Relaxed structures: amorphous Si0.6La0.4O1.1N0.47 on 4H-SiC

The learned potential PET-MAD made the insulator by melting and quenching. DFT then relaxed each cell, the stacks only partly.

A cell of the glass alone (La17N19O47Si25), relaxed in r2SCAN:
108
Lattice="11.2705 -0.0823 0.0549 -0.0823 11.4907 -0.0757 0.0549 -0.0757 11.7971" pbc="T T T"
O 9.549 0.052 0.587
O 8.667 4.239 0.571
O 5.469 0.396 0.765
O 2.552 0.576 0.908
Si 1.042 7.648 0.976
O 0.251 6.186 1.136
La 1.227 4.172 1.217
O 0.269 1.882 1.329
O 4.729 2.804 1.421
N 3.637 5.389 1.424
N 6.979 8.568 1.369
Si 4.012 7.1 1.455
N 11.138 8.697 1.496
La 9.163 7.239 1.593
Si 5.75 1.56 1.894
N 7.345 2.054 1.897
Si 7.775 3.718 1.906
N 6.536 4.821 1.939
N 2.487 7.835 1.858
Si 1.472 1.01 2.019
Si 4.936 4.402 1.974
La 3.568 10.067 2.363
O 0.786 11.114 2.568
La 9.446 1.001 2.746
Si 11.099 9.677 2.848
N 4.81 7.716 2.902
O 9.091 3.631 3.02
Si 6.374 8.421 2.997
O 2.057 2.027 3.159
O 9.595 10.174 3.227
O 5.108 0.894 3.268
N 0.612 4.278 3.628
O 4.398 4.271 3.564
O 6.011 10.039 3.624
N 9.759 6.163 3.708
Si 10.193 4.558 3.941
La 2.884 6.268 3.941
N 7.61 7.907 4.075
O 0.436 9.017 4.162
Si 1.045 2.725 4.32
O 2.927 10.377 4.43
Si 5.868 0.087 4.487
O 11.01 1.633 4.474
O 7.402 0.647 4.644
Si 8.821 6.99 4.792
Si 5.249 4.319 4.955
O 6.707 4.965 4.992
O 5.444 2.825 5.532
O 9.943 4.066 5.477
La 8.1 10.013 5.456
Si 11.105 9.118 5.712
O 4.29 5.307 5.84
N 1.7 2.833 5.875
N 9.766 8.059 5.938
Si 3.455 10.59 5.94
O 10.45 10.564 5.936
N 4.968 11.397 5.892
La 7.906 3.013 6.033
O 1.997 6.862 5.951
O 8.471 6.134 6.268
O 3.595 9.006 6.587
La 0.678 4.873 6.72
La 0.053 1.136 6.834
La 6.157 6.54 6.84
La 3.737 2.191 6.941
O 6.72 8.829 6.869
O 0.919 8.966 6.877
Si 2.308 8.062 6.973
N 2.516 -0.033 7.119
O 8.723 1.147 7.32
Si 9.404 7.037 7.295
O 6.977 4.167 7.821
O 10.574 3.27 8.034
O 10.749 6.567 8
O 8.325 7.343 8.491
O 2.468 7.568 8.493
La 5.74 10.078 8.493
O 1.966 4.423 8.685
Si 2.462 0.034 8.821
Si 8.713 0.683 8.895
O 4.848 2.978 9.027
O 5.232 5.648 8.961
O 10.021 11.287 8.975
Si 5.95 4.169 9.055
N 1.948 1.641 9.217
O 3.885 11.363 9.381
N 7.3 0.052 9.513
Si 10.046 3.353 9.537
La 0.317 8.502 9.465
O 1.37 10.559 9.583
Si 1.705 3.218 9.719
O 9.211 2.002 9.891
O 9.213 4.679 9.936
Si 8.177 7.766 10.078
La 3.319 6.086 10.233
O 0.163 3.318 10.436
N 6.798 8.724 10.357
O 6.702 4.015 10.521
O 9.558 8.381 10.631
La 11.235 0.52 10.988
La 4.216 1.65 10.969
O 2.645 3.581 11.023
Si 8.008 4.843 11.056
N 7.685 6.514 11.212
O 1.5 7.513 11.158
Si 6.384 7.737 11.739
La 7.501 10.747 11.685
N 4.747 7.408 11.755

A cell of the glass alone (La17N19O47Si25), relaxed in r2SCAN:
108
Lattice="11.5482 0.1733 -0.002 0.1733 11.2338 -0.0284 -0.002 -0.0284 11.9709" pbc="T T T"
O 7.529 8.76 0.296
O 3.321 10.918 0.322
Si 1.61 6.896 0.402
La 0.867 10.405 0.443
O 5.457 1.992 0.572
O 10.079 0.593 0.705
N 6.751 6.195 0.846
La 10.38 2.91 0.858
O 11.549 6.923 0.868
O 10.241 9.185 0.898
O 2.885 2.862 1.087
O 5.373 9.775 1.205
O 7.759 11.103 1.181
Si 7.013 9.732 1.507
Si 4.287 2.227 1.605
O 2.636 6.558 1.627
Si 4.016 10.637 1.747
Si 10.594 7.888 1.86
Si 7.769 5.975 2.189
O 8.115 4.363 2.351
N 9.133 7.081 2.426
O 4.772 3.556 2.523
O 0.295 3.74 2.515
O 0.351 0.052 2.727
N 4.141 0.836 2.691
La 4.562 7.619 2.717
O 3.331 9.546 2.694
La 9.611 11.038 2.759
La 2.303 4.578 2.919
O 9.259 2.24 3.059
N 11.507 8.503 3.096
N 7.301 9.246 3.078
Si 8.242 3.365 3.708
N 7.017 6.529 3.666
Si 8.172 7.87 3.688
Si 5.302 3.503 4.079
Si 0.831 0.023 4.26
Si 3.571 1.034 4.312
N 6.781 2.889 4.388
Si 0.892 8.288 4.444
La 11.172 3.132 4.521
O 4.94 5.049 4.511
N 1.941 1.227 4.605
N 2.269 7.306 4.74
O 4.131 2.547 4.773
O 1.268 9.828 4.921
O 9.086 3.99 4.953
O 8.469 0.331 5.117
O 10.986 0.702 5.056
O 1.668 4.276 5.096
Si 6.035 6.226 5.06
N 5.107 7.689 5.117
N 8.663 8.391 5.196
La 6.841 10.116 5.411
O 4.38 11.268 5.508
Si 3.542 7.783 5.829
O 11.431 7.991 5.787
Si 9.738 0.311 6.11
Si 9.881 8.49 6.345
O 6.758 5.649 6.378
La 1.049 5.878 6.617
La 2.516 2.591 6.748
La 7.308 2.953 6.923
O 0.108 3.511 6.908
O 3.489 6.431 6.854
N 3.201 9.058 6.86
N 10.193 10.109 6.868
O 9.755 1.741 7.009
Si 3.681 10.622 6.962
O 6.905 0.605 7.408
O 2.269 0.326 7.473
O 4.878 2.888 7.561
O 9.676 7.475 7.611
O 6.814 9.281 7.675
Si 10.639 2.89 7.879
La 0.768 9.69 7.975
O 4.782 10.81 8.215
La 7.422 7.076 8.253
Si 3.75 5.98 8.377
Si 6.453 10.738 8.368
N 2.869 4.502 8.477
N 9.567 3.911 8.653
O 5.241 5.345 8.742
O 0.162 1.834 8.797
Si 4.479 3.814 8.803
O 0.915 7.32 8.86
O 3.466 7.255 9.348
O 7.204 2.931 9.439
Si 8.747 3.093 9.893
O 6.704 10.637 9.952
N 11.374 10.682 10.007
Si 11.187 1.111 10.108
Si 1.985 7.197 10.105
O 9.573 1.649 10.212
La 10.521 5.986 10.246
O 4.443 3.289 10.303
N 8.375 6.868 10.441
La 4.549 9.489 10.624
O 5.805 7.675 10.69
La 1.974 3.411 10.892
N 1.722 5.806 11.03
La 8.997 10.478 11.139
O 11.313 4.141 11.168
O 0.602 1.43 11.335
O 8.64 3.782 11.368
N 2.013 8.313 11.422
Si 7.16 7.258 11.545
La 6.315 3.852 11.666

A cell of the glass alone (La17N19O47Si25), relaxed in r2SCAN:
108
Lattice="11.2912 -0.0698 -0.0568 -0.0698 11.8761 0.2824 -0.0568 0.2824 11.8391" pbc="T T T"
Si 9.093 8.716 0.2
La 1.315 5.108 0.604
N 5.643 2.816 0.707
Si 2.883 8.167 0.691
O 7.53 8.637 0.654
O 8.007 1.441 0.827
Si 3.96 2.437 0.941
O 9.984 3.152 1.039
O 8.864 5.555 0.959
O 2.264 9.464 1.422
La 1.032 1.715 1.534
O 9.977 8.264 1.457
N 2.794 3.525 1.612
O 11.181 11.355 1.599
O 6.002 6.235 1.73
N 3.653 0.895 1.763
Si 6.792 2.244 1.794
O 3.494 7.137 1.822
La 7.241 10.934 1.794
Si 9.111 4.277 1.895
N 7.652 3.558 2.477
Si 4.771 6.604 2.694
La 8.126 7.169 2.837
O 5.108 10.632 2.765
Si 4.791 0.333 2.895
N 6.311 1.12 2.914
O 0.731 5.369 2.929
La 0.229 9.328 3.087
N 9.455 4.817 3.481
O 1.258 1.962 3.744
O 4.238 5.439 3.676
O 5.556 7.627 3.71
O 7.857 9.203 3.764
O 9.918 10.71 3.938
Si 10.88 5.655 4.001
La 2.352 4.038 4.094
Si 8.15 3.835 4.155
N 10.542 7.276 4.336
O 4.398 0.219 4.502
O 8.73 2.456 4.799
Si 8.69 10.185 4.808
La 5.415 9.649 4.917
O 1.687 9.887 5.039
O 7.367 11.123 5.122
La 1.998 0.391 5.178
N 7.088 4.471 5.303
O 0.057 4.964 5.444
La 6.866 1.252 5.564
O 3.588 8.11 5.556
La 5.04 6.29 5.779
O 11.23 0.095 6.164
Si 2.472 9.065 6.202
O 3.31 4.808 6.291
O 6.858 8.293 6.349
N 9.224 9.774 6.428
La 10.432 2.476 6.553
N 1.579 2.779 6.643
La 10.936 6.901 6.692
O 8.873 0.561 6.983
Si 7.129 4.172 6.972
O 3.469 10.201 6.967
O 1.511 8.286 7.235
Si 9.904 11.229 7.203
Si 7.989 8.909 7.336
Si 2.234 4.266 7.387
O 3.094 0.698 7.49
O 6.422 2.795 7.475
O 6.372 5.491 7.597
O 8.596 4.246 7.7
O 1.393 5.553 7.949
Si 2.105 1.91 8.034
O 8.893 7.653 8.054
Si 3.327 11.038 8.411
O 7.374 9.764 8.534
O 4.59 7.025 8.644
O 10.567 10.758 8.64
N 2.873 3.291 8.721
N 10.501 3.153 8.884
Si 5.83 6.061 9.041
N 0.955 1.145 9.069
Si 9.208 4.108 9.275
N 2.067 10.416 9.279
O 4.667 11.189 9.284
La 2.457 7.301 9.391
Si 0.657 11.276 9.477
O 9.523 5.721 9.629
Si 8.625 7.102 9.605
La 5.671 2.364 9.903
O 5.485 4.699 9.859
N 6.99 6.912 9.936
Si 0.053 2.305 10.046
Si 2.594 3.55 10.407
La 6.079 9.478 10.35
N 8.242 3.43 10.55
O 2.79 5.179 10.647
O 9.288 8.198 10.642
N 10.247 1.372 11.142
N 3.586 2.316 11.099
N 1.024 3.249 11.06
O 0.344 11.07 11.073
O 3.953 8.932 11.444
Si 9.057 2.489 11.701
O 1.728 7.585 11.682
O 5.815 11.416 11.807
La 6.639 5.247 11.888
O 9.175 10.662 11.853
La 3.497 11.42 11.914
Si 10.502 11.633 11.958

A cell of the glass alone (La17N19O47Si25), relaxed in r2SCAN:
108
Lattice="11.4677 0.1066 0.0738 0.1066 11.8286 -0.1262 0.0738 -0.1262 11.5412" pbc="T T T"
O 4.542 4.921 -0.012
Si 9.283 6.797 0.059
Si 4.777 3.303 0.177
Si 3.179 5.813 0.245
Si 9.343 9.876 0.411
La 7.757 1.469 0.542
Si 0.32 4.896 0.539
N 3.254 11.168 0.7
La 2.809 8.76 0.774
O 6.244 3.133 0.917
O 5.3 8.7 1.003
N 3.657 2.593 1.187
O 11.409 3.561 1.187
O 10.123 0.935 1.318
O 8.772 6.65 1.604
N 3.049 6.315 1.828
O 0.33 5.867 1.889
La 5.238 11.065 1.871
La 1.928 1.268 2.04
O 9.595 9.97 1.995
N 1.284 8.226 2.594
Si 1.682 6.553 2.734
O 6.829 1.062 2.828
La 6.563 7.626 2.778
O 1.152 10.952 2.92
La 4.971 2.882 3.137
La 10.256 7.785 3.107
La 10.132 4.013 3.205
O 3.854 0.648 3.495
O 5.72 5.504 3.452
La 10.419 11.773 3.484
O 11.426 2.085 3.601
Si 1.33 9.514 3.664
O 5.272 9.466 3.726
O 8.252 8.405 4.071
O 1.403 5.992 4.216
O 8.45 2.509 4.325
Si 7.379 1.237 4.404
O 9.959 5.825 4.522
O 2.779 9.642 4.477
O 8.312 11.731 4.698
Si 4.848 5.827 4.756
O 4.235 7.349 4.793
N 11.451 9.426 4.803
O 3.877 4.52 4.918
Si 4.268 9.025 4.941
N 2.083 2.489 5.034
Si 0.438 2.137 5.118
N 6.051 1.647 5.374
La 3.229 0.171 5.705
O 10.958 3.513 5.696
N 11.466 0.735 5.825
Si 2.92 3.607 5.939
La 8.639 9.684 5.925
O 5.862 5.797 6.021
La 0.142 5.786 6.099
Si 0.507 9.071 6.313
N 4.517 9.833 6.404
La 8.755 3.454 6.73
O 1.462 7.831 6.738
O 3.977 2.64 6.795
O 6.953 8.748 6.775
Si 5.501 2.016 6.879
O 2.166 4.611 6.95
O 1.263 10.396 6.97
Si 0.484 0.081 7.247
O 10.585 8.94 7.264
Si 5.606 9.191 7.543
Si 5.753 6.178 7.58
O 6.389 3.118 7.685
O 1.647 1.011 7.85
O 8.918 1.621 7.901
O 4.964 7.611 7.89
O 5.228 0.813 7.982
O 7.287 6.248 8.041
O 10.884 11.613 8.294
N 9.557 5.045 8.49
La 2.741 6.493 8.474
N 4.859 5.159 8.561
O 8.411 11.072 8.838
Si 9.372 0.473 8.883
O 0.309 6.498 8.856
Si 5.761 3.848 9.07
N 6.025 9.678 9.136
O 0.406 3.862 9.236
Si 8.137 5.544 9.263
La 11.473 9.042 9.413
Si 10.936 5.269 9.454
Si 5.018 0.935 9.638
La 2.024 2.463 9.627
O 7.201 4.235 9.748
O 3.495 0.334 9.902
Si 7.145 10.69 9.928
N 4.881 2.663 10
O 1.971 9.887 10.168
O 9.755 1.072 10.384
N 8.109 6.646 10.512
La 5.857 7.662 10.474
N 6.288 0.336 10.552
N 3.362 6.987 10.675
Si 2.53 11.316 10.783
N 1.071 0.602 11.098
O 10.655 10.599 11.143
N 10.639 5.577 11.152
O 1.894 4.755 11.359
N 7.903 10.206 11.404
Si 10.899 0.403 11.452
O 10.041 8.237 11.492

A cell of the glass alone (La17N19O47Si25), relaxed in r2SCAN:
108
Lattice="11.4238 -0.0659 -0.0691 -0.0659 11.6849 -0.0356 -0.0691 -0.0356 11.5336" pbc="T T T"
O 10.361 9.307 0.141
O 9.69 5.323 0.232
O 2.09 7.766 0.245
N 5.299 10.325 0.235
La 5.94 5.289 0.412
O 2.942 10.833 0.688
O 7.928 2.134 0.828
La 0.383 6.312 0.925
Si 3.568 7.401 0.877
O 3.461 5.819 1.348
La 0.908 9.724 1.259
La 2.999 3.391 1.453
La 7.092 11.335 1.536
La 10.388 3.078 1.559
Si 4.27 10.156 1.629
O 1.21 1.905 1.997
O 5.767 3.325 2.061
N 3.818 8.583 2.075
Si 7.282 2.669 2.24
O 10.387 0.784 2.527
O 0.891 4.586 2.556
O 6.322 6.342 2.582
N 4.872 11.201 2.781
O 0.406 7.949 2.931
Si 0.531 0.897 3.033
N 8.303 3.828 3.037
O 8.079 9.834 3.009
O 1.105 11.125 3.183
N 7.499 1.418 3.455
La 7.976 7.561 3.495
Si 1.544 4.651 4.066
O 2.485 3.251 4.23
La 5.827 4.714 4.172
O 2.58 5.848 4.184
Si 8.17 2.736 4.381
La 3.591 7.99 4.406
La 9.048 11.29 4.383
Si 4.557 11.478 4.376
Si -0.051 8.01 4.53
O 0.511 1.475 4.628
O 10.665 9.436 4.691
O 4.159 1.34 4.842
N 10.175 6.776 4.874
O 9.616 2.246 4.992
O 3.417 10.46 4.96
N 0.188 4.35 5.108
Si 11.163 2.642 5.36
O 7.27 6.263 5.399
N 5.95 8.61 5.371
Si 3.38 2.628 5.478
O 7.195 3.295 5.537
O 5.837 11.323 5.466
N 1.33 8.064 5.642
La 1.186 10.671 5.704
Si 10.645 5.503 5.893
O 4.811 6.399 6.042
N 4.363 3.821 6.066
Si 6.479 9.972 6.213
O 8.109 10.046 6.165
Si 6.262 7.217 6.266
O 2.469 1.821 6.663
O 9.585 4.518 6.718
Si 3.958 5.224 6.923
N 11.298 2.411 7.019
Si 1.475 7.059 7.054
N 2.405 5.679 7.236
N 11.274 6.389 7.329
La 9.314 8.229 7.277
O 11.028 9.934 7.497
O 2.66 10.345 7.534
La 4.511 0.211 7.713
O 6.881 7.435 7.737
Si 1.312 1.982 7.849
Si 9.982 3.268 7.801
O 6.007 10.191 7.779
La 6.705 3.835 7.86
O 0.917 0.446 8.247
N 8.613 2.433 8.212
O 4.755 5.257 8.361
O 2.121 7.942 8.362
O 4.839 2.388 8.567
Si 2.413 9.45 8.837
Si 0.072 10.857 8.834
Si 10.932 5.739 8.916
N 10.918 4.046 9.052
O 9.378 6.22 9.225
N 1.924 2.726 9.269
O 8.893 8.922 9.373
O 1.161 10.02 9.735
Si 3.752 2.372 9.842
La 2.88 5.649 9.781
O 3.727 9.681 9.769
O 10.301 11.154 9.785
La 6.447 8.817 9.973
N 3.836 0.681 10.114
O 0.528 6.398 10.052
La 8.705 1.354 10.21
Si 0.512 3.251 10.226
O 7.524 4.514 10.217
Si 8.551 5.734 10.589
Si 9.331 9.951 10.555
O 10.89 2.148 10.884
N 3.999 3.622 10.937
N 7.943 10.792 10.941
Si 3.911 10.944 10.895
O 7.548 6.912 11.115
O 4.569 7.189 11.148
O 1.111 4.15 11.449

A cell of the glass alone (La17N19O47Si25), relaxed in r2SCAN:
108
Lattice="10.7851 -0.2281 0.1245 -0.2281 12.1607 0.2714 0.1245 0.2714 11.8175" pbc="T T T"
N 6.118 2.861 0.273
Si 10.172 2.528 0.523
N 0.808 3.649 0.467
N 3.271 11.606 0.474
O 4.969 5.962 0.738
Si 1.865 10.778 0.933
La 7.591 4.698 1.024
O 3.615 3.75 1.087
Si 3.469 5.451 1.073
N 7.56 8.964 1.112
Si 9.136 8.469 1.411
N 6.077 11.289 1.393
Si 4.994 2.865 1.498
O 2.347 9.307 1.651
Si 4.431 11.907 1.686
La 8.995 11.871 1.729
O 5.035 8.862 1.771
N 4.466 1.331 1.966
O 9.561 2.091 2.024
Si 6.457 9.701 2.137
O 9.282 7.021 2.191
O 1.075 11.614 2.15
N 10.046 9.568 2.337
O 2.788 5.943 2.473
Si 3.707 9.284 2.608
O 5.643 3.78 2.69
La 0.778 7.644 2.991
O 3.982 10.893 3.004
Si 0.255 10.649 3.265
O 7.975 4.599 3.579
N 6.891 9.667 3.734
O 3.509 8.354 3.878
Si 6.485 4.071 4.078
O 1.201 9.744 4.156
O 10.105 11.523 4.198
La 9.687 3.011 4.327
La 4.634 0.989 4.419
La 7.695 7.229 4.365
O 5.812 5.411 4.692
O 6.623 2.609 4.765
La 3.459 5.841 4.792
O 3.46 2.944 4.881
O 1.255 6.825 5.111
O 9.782 7.627 5.138
O 0.881 3.628 5.258
Si 6.69 10.115 5.342
O 9.177 1.065 5.456
O 2.471 12.121 5.565
Si 9.482 11.691 5.745
La 3.252 9.848 5.844
O 8.228 10.669 5.937
N 5.546 11.26 5.92
Si 2.263 3.05 5.96
Si 0.167 7.55 6.104
N 6.607 8.58 6.207
O 8.849 3.824 6.523
O 3.395 7.519 6.51
Si 1.797 0.238 6.648
O 0.744 8.954 6.807
N -0.094 11.666 6.801
O 2.703 4.423 6.853
O 7.708 6.226 6.865
La 7.363 1.763 6.986
N 1.877 1.853 7.089
Si 7.723 4.662 7.398
N 6.29 3.845 7.5
O 10.542 6.381 7.468
Si 6.816 7.482 7.485
La 0.393 4.406 7.833
Si 0.479 10.289 7.755
O 5.383 6.705 7.947
Si 4.043 7.656 7.95
N 1.999 11.105 8.032
O 8.28 0.08 8.273
O 4.335 9.213 8.263
La 6.899 10.307 8.259
La 4.319 4.39 8.581
O 8.509 4.749 8.927
N 7.396 8.14 8.909
O 9.815 2.524 9.027
O 3.155 6.86 9.088
N 10.326 9.771 9.273
La 10.168 0.203 9.447
La 9.418 7.076 9.648
O 7.295 2.554 9.672
Si 8.706 3.366 9.882
O 2.173 3.9 9.937
O 4.553 2.582 10.04
O 0.278 5.599 10.004
La 3.485 10.733 9.997
O 1.297 8.316 10.215
Si 2.659 7.476 10.557
Si 0.32 9.606 10.614
O 6.03 10.392 10.585
O 5.981 0.656 10.668
Si 6.023 2.292 10.677
Si 1.362 4.916 10.986
O 3.745 8.579 10.98
O 7.898 6.536 11.33
La 6.16 8.008 11.309
N 1.165 10.874 11.295
O 8.234 11.824 11.412
N 9.074 3.571 11.475
Si 6.632 11.583 11.52
La 2.565 2.212 11.647
N 2.481 6.135 11.587
O 10.742 1.286 11.733
O 10.024 8.609 11.729
